Relaxed point defects in ScAl3N4 (Cm)

Each is one defect in a periodic cell, named by the atoms that it adds and removes. Nearby atoms may have rearranged, and its site needn't be the most stable one. Unless it was free, the lattice is the bulk crystal's, which may come from another functional.

One interstitial Cd atom (Al24CdN32Sc8), relaxed in r2SCAN with the lattice free:
65
Lattice="2.7088 -6.4028 -4.8969 -2.7192 -6.387 4.8706 -1.0924 -0.0403 -19.71" pbc="T T T"
Al 0.343 -4.817 -22.163
N 0.548 -6.347 -20.983
N -0.949 -11.179 -18.523
N -0.956 -8.012 -18.527
N -0.983 -4.799 -18.528
N -0.492 -1.674 -18.528
N 1.756 -6.393 -18.142
Al 0.726 -4.805 -17.67
Al 0.757 -8.014 -17.632
Al -1.453 -1.619 -16.916
N -2.333 -9.606 -16.28
N -2.31 -6.403 -16.312
N -2.191 -3.233 -16.231
N 0.292 -8.018 -15.777
N 0.287 -4.835 -15.809
Al -0.65 -9.592 -15.275
Al -0.641 -6.431 -15.294
Al -0.631 -3.336 -15.164
Sc -3.776 -6.452 -14.792
N 2.054 -6.309 -13.577
N -0.872 -9.684 -13.3
N -0.918 -6.349 -13.307
N -0.966 -3.236 -13.294
Al -1.644 -8.028 -12.809
Al -1.973 -4.808 -12.765
Al 0.777 -3.243 -12.394
Al 0.735 -6.356 -12.335
N 0.873 -8.014 -11.332
N 0.941 -4.783 -11.294
N -2.518 -8.007 -10.932
N -2.408 -4.776 -10.904
Al -3.312 -6.285 -10.235
Sc -0.604 -11.173 -9.959
Sc -0.622 -8.007 -9.886
Sc -0.583 -4.826 -9.911
Sc -0.473 -1.623 -9.806
N -0.442 -9.603 -8.681
N -0.437 -6.422 -8.67
N -0.559 -3.317 -8.648
Al 1.298 -6.398 -7.83
Al -1.924 -6.387 -7.493
Al -1.918 -3.269 -7.447
N -1.885 -8.019 -6.604
N -1.757 -4.842 -6.404
N 0.783 -9.594 -5.99
N 0.794 -6.419 -5.999
N 0.813 -3.199 -5.947
Al -0.277 -8.045 -5.671
Al -0.143 -11.169 -5.425
Al -0.117 -4.818 -5.446
Al -0.148 -1.611 -5.423
N -1.26 -8.001 -3.863
N -0.432 -11.158 -3.472
Cd 0.589 -7.18 -3.455
N -0.472 -4.84 -3.462
N -0.417 -1.605 -3.475
Al -1.585 -9.635 -2.978
Al -1.77 -6.327 -2.946
Al -1.429 -3.202 -2.94
N -1.945 -6.39 -1.066
Sc -0.001 -9.558 -0.094
Sc -0.024 -6.367 -0.061
Sc -0.059 -3.118 -0.004
Al -1.349 -7.97 2.37
Al -1.349 -4.758 2.385
